Relaxed structures from a DFT study of a vacancy of Ga next to interstitial F in GaN (P63mc)

They can include metastable forms, forms that only their symmetry keeps from distorting, and reference structures, such as a clean host or a free molecule. Many lattices were held, and may come from another functional. Learned potentials proposed many of the starting structures, and made any amorphous part.

A supercell with the defect (1 F, 35 Ga and 36 N atoms, charge -2), relaxed in r2SCAN:
72
Lattice="-7.9599 2.7574 5.1846 7.9599 -2.7574 5.1846 4.7759 8.2721 5.1846" pbc="T T T"
N 0.017 1.829 1.949
Ga -1.596 0.915 2.635
Ga 1.591 0.921 2.599
N 4.771 0.932 4.545
N -1.601 1.144 4.471
N 3.172 3.681 4.541
N 6.373 -1.802 4.571
N 1.6 0.915 4.552
N -3.218 3.714 4.559
N 0.032 3.685 4.553
Ga 3.175 7.361 5.115
Ga 4.799 -0.909 5.191
Ga -3.159 1.82 5.176
Ga -0.039 1.814 5.183
Ga 6.383 1.839 5.179
Ga 3.184 1.851 5.188
Ga -1.579 4.553 5.181
Ga 1.587 4.604 5.198
Ga 4.765 4.588 5.181
N 4.758 -0.916 7.126
N 3.184 1.837 7.141
N 6.368 1.821 7.139
N -3.187 1.858 7.14
N 0.004 1.85 7.142
N -4.779 4.607 7.145
N -1.584 4.598 7.141
N 1.601 4.587 7.134
N 4.773 4.571 7.133
N 7.94 4.597 7.14
N -0.014 7.368 7.123
N 3.185 7.352 7.115
N 6.39 7.361 7.128
Ga 4.776 6.435 7.676
Ga -1.593 0.906 7.763
Ga 1.579 0.924 7.772
Ga 4.776 0.906 7.797
Ga 7.965 0.901 7.792
Ga -3.181 3.683 7.775
Ga 0.014 3.681 7.795
Ga 3.175 3.68 7.786
Ga 6.374 3.661 7.77
Ga 9.563 3.693 7.763
Ga -1.579 6.44 7.796
Ga 1.592 6.443 7.819
Ga 7.98 6.43 7.765
Ga -4.789 6.452 7.775
Ga 0.002 9.189 7.786
N 5.037 6.284 9.627
N 1.59 0.92 9.725
N -0.006 3.645 9.74
N 6.391 3.635 9.724
N 3.173 3.691 9.738
N 1.387 6.341 9.654
N -1.635 6.433 9.738
N 8.003 6.424 9.717
N -0.005 9.2 9.73
N 9.525 3.662 9.757
N -3.156 9.177 9.763
F 3.869 6.937 10.212
Ga -0.003 1.834 10.382
Ga 3.165 1.851 10.374
Ga 4.8 4.498 10.388
Ga 7.965 4.584 10.374
Ga 1.577 4.653 10.368
Ga 0.02 7.346 10.359
Ga 6.465 7.374 10.388
Ga -1.578 10.11 10.361
N 1.579 4.593 12.328
N 4.779 4.594 12.321
N 6.365 7.353 12.32
N 3.165 7.365 12.616
Ga 4.736 6.457 12.956

A supercell with the defect (1 F, 35 Ga and 36 N atoms, charge -2), relaxed in HSE06:
72
Lattice="-7.9599 2.7574 5.1846 7.9599 -2.7574 5.1846 4.7759 8.2721 5.1846" pbc="T T T"
N 0.021 1.831 1.949
Ga -1.595 0.919 2.633
Ga 1.592 0.921 2.598
N 4.771 0.931 4.545
N -1.6 1.165 4.463
N 3.172 3.68 4.542
N 6.372 -1.802 4.577
N 1.601 0.915 4.553
N -3.218 3.72 4.558
N 0.032 3.692 4.553
Ga 3.176 7.36 5.115
Ga 4.798 -0.91 5.19
Ga -3.158 1.824 5.173
Ga -0.038 1.82 5.18
Ga 6.382 1.838 5.178
Ga 3.184 1.85 5.187
Ga -1.579 4.556 5.18
Ga 1.588 4.605 5.197
Ga 4.765 4.586 5.181
N 4.757 -0.914 7.125
N 0.005 1.849 7.142
N 3.185 1.837 7.141
N 6.369 1.821 7.14
N -3.185 1.856 7.14
N -4.777 4.605 7.146
N -1.584 4.598 7.141
N 1.601 4.584 7.134
N 4.774 4.57 7.135
N 7.942 4.596 7.141
N -0.016 7.369 7.123
N 3.187 7.351 7.119
N 6.391 7.36 7.13
Ga 4.779 6.433 7.674
Ga -1.591 0.902 7.765
Ga 1.58 0.923 7.772
Ga 4.776 0.906 7.796
Ga 7.966 0.902 7.791
Ga -3.18 3.681 7.774
Ga 0.014 3.679 7.794
Ga 3.176 3.678 7.785
Ga 6.376 3.661 7.769
Ga 9.566 3.692 7.766
Ga -1.579 6.439 7.796
Ga 1.59 6.44 7.817
Ga 7.982 6.43 7.764
Ga -4.788 6.451 7.774
Ga 0.003 9.189 7.785
N 1.37 6.329 9.647
N 5.017 6.295 9.635
N 1.591 0.919 9.725
N -0.01 3.641 9.74
N 6.389 3.639 9.724
N 3.174 3.691 9.739
N -1.638 6.431 9.739
N 8.001 6.425 9.718
N -0.003 9.2 9.731
N 9.525 3.663 9.762
N -3.153 9.175 9.77
F 3.87 6.94 10.187
Ga -0.003 1.832 10.381
Ga 3.165 1.852 10.374
Ga 4.8 4.5 10.386
Ga 1.574 4.65 10.366
Ga 7.965 4.585 10.374
Ga 0.019 7.343 10.357
Ga 6.463 7.372 10.386
Ga -1.576 10.109 10.361
N 1.581 4.593 12.328
N 4.779 4.593 12.321
N 6.366 7.353 12.321
N 3.17 7.362 12.634
Ga 4.739 6.456 12.96

A supercell with the defect (1 F, 35 Ga and 36 N atoms, charge -2), relaxed in PBEsol:
72
Lattice="-7.9599 2.7574 5.1846 7.9599 -2.7574 5.1846 4.7759 8.2721 5.1846" pbc="T T T"
N 0.019 1.83 1.949
Ga -1.595 0.918 2.634
Ga 1.593 0.921 2.599
N 4.771 0.931 4.545
N -1.6 1.15 4.469
N 3.171 3.681 4.541
N 6.372 -1.802 4.572
N 1.6 0.916 4.553
N -3.218 3.716 4.559
N 0.033 3.687 4.553
Ga 3.175 7.36 5.115
Ga 4.798 -0.909 5.191
Ga -3.159 1.822 5.175
Ga -0.037 1.817 5.183
Ga 6.383 1.838 5.178
Ga 3.184 1.851 5.188
Ga -1.578 4.553 5.181
Ga 1.588 4.604 5.198
Ga 4.764 4.587 5.181
N 4.758 -0.915 7.125
N 0.004 1.849 7.142
N 3.186 1.837 7.141
N 6.369 1.821 7.139
N -3.185 1.856 7.139
N -4.778 4.606 7.145
N -1.583 4.597 7.141
N 1.602 4.585 7.134
N 4.774 4.571 7.134
N 7.942 4.596 7.139
N -0.015 7.369 7.123
N 3.185 7.352 7.116
N 6.39 7.361 7.129
Ga 4.777 6.435 7.678
Ga -1.592 0.905 7.765
Ga 1.581 0.924 7.773
Ga 4.777 0.906 7.797
Ga 7.966 0.901 7.792
Ga -3.18 3.682 7.775
Ga 0.015 3.681 7.795
Ga 3.176 3.679 7.787
Ga 6.375 3.661 7.77
Ga 9.564 3.692 7.765
Ga -1.578 6.439 7.796
Ga 1.59 6.441 7.817
Ga 7.981 6.43 7.765
Ga -4.787 6.452 7.774
Ga 0.002 9.19 7.785
N 5.021 6.293 9.634
N 1.591 0.92 9.725
N -0.007 3.643 9.74
N 6.392 3.635 9.723
N 3.173 3.692 9.739
N 1.382 6.338 9.652
N -1.637 6.432 9.738
N 8.002 6.424 9.716
N -0.003 9.2 9.73
N 9.525 3.662 9.758
N -3.155 9.176 9.764
F 3.853 6.941 10.211
Ga -0.002 1.832 10.382
Ga 3.165 1.852 10.375
Ga 4.802 4.499 10.385
Ga 7.965 4.584 10.375
Ga 1.576 4.652 10.368
Ga 0.018 7.345 10.358
Ga 6.463 7.372 10.386
Ga -1.577 10.109 10.361
N 1.58 4.593 12.327
N 4.78 4.593 12.32
N 6.365 7.354 12.32
N 3.167 7.364 12.617
Ga 4.738 6.456 12.956

A supercell with the defect (1 F, 35 Ga and 36 N atoms, charge -2), relaxed in RPBE:
72
Lattice="-7.9599 2.7574 5.1846 7.9599 -2.7574 5.1846 4.7759 8.2721 5.1846" pbc="T T T"
N 0.014 1.828 1.951
Ga -1.597 0.912 2.642
Ga 1.591 0.922 2.6
N 4.771 0.932 4.546
N -1.605 1.107 4.487
N 3.171 3.681 4.541
N 6.374 -1.802 4.567
N 1.599 0.916 4.553
N -3.218 3.711 4.56
N 0.032 3.68 4.554
Ga 3.173 7.362 5.115
Ga 4.8 -0.909 5.191
Ga -3.159 1.816 5.176
Ga -0.043 1.808 5.183
Ga 6.383 1.839 5.179
Ga 3.183 1.852 5.189
Ga -1.578 4.549 5.182
Ga 1.587 4.604 5.198
Ga 4.765 4.589 5.179
N 4.759 -0.917 7.127
N 3.185 1.837 7.143
N 6.368 1.82 7.139
N -3.188 1.859 7.14
N 0.004 1.851 7.142
N -4.779 4.607 7.146
N -1.584 4.599 7.142
N 1.601 4.59 7.136
N 4.773 4.57 7.133
N 7.938 4.598 7.14
N -0.013 7.368 7.124
N 3.183 7.353 7.113
N 6.389 7.362 7.128
Ga 4.775 6.436 7.673
Ga -1.594 0.905 7.758
Ga 1.579 0.925 7.773
Ga 4.776 0.905 7.798
Ga 7.965 0.901 7.792
Ga -3.181 3.684 7.776
Ga 0.015 3.682 7.796
Ga 3.175 3.679 7.787
Ga 6.374 3.661 7.77
Ga 9.563 3.695 7.758
Ga -1.578 6.441 7.796
Ga 1.594 6.445 7.826
Ga 7.979 6.431 7.765
Ga -4.788 6.453 7.774
Ga 0 9.19 7.786
N 5.033 6.286 9.626
N 1.59 0.921 9.725
N -0.003 3.648 9.742
N 6.393 3.631 9.724
N 3.172 3.693 9.739
N -1.632 6.434 9.739
N 1.415 6.363 9.669
N 8.004 6.423 9.718
N -0.005 9.201 9.73
N 9.525 3.661 9.752
N -3.158 9.178 9.759
F 3.854 6.939 10.213
Ga -0.002 1.834 10.382
Ga 3.164 1.852 10.375
Ga 4.802 4.496 10.387
Ga 7.966 4.583 10.374
Ga 1.58 4.661 10.368
Ga 0.023 7.348 10.359
Ga 6.465 7.374 10.388
Ga -1.579 10.111 10.36
N 1.579 4.594 12.327
N 4.78 4.596 12.322
N 6.363 7.353 12.321
N 3.162 7.367 12.582
Ga 4.731 6.46 12.95
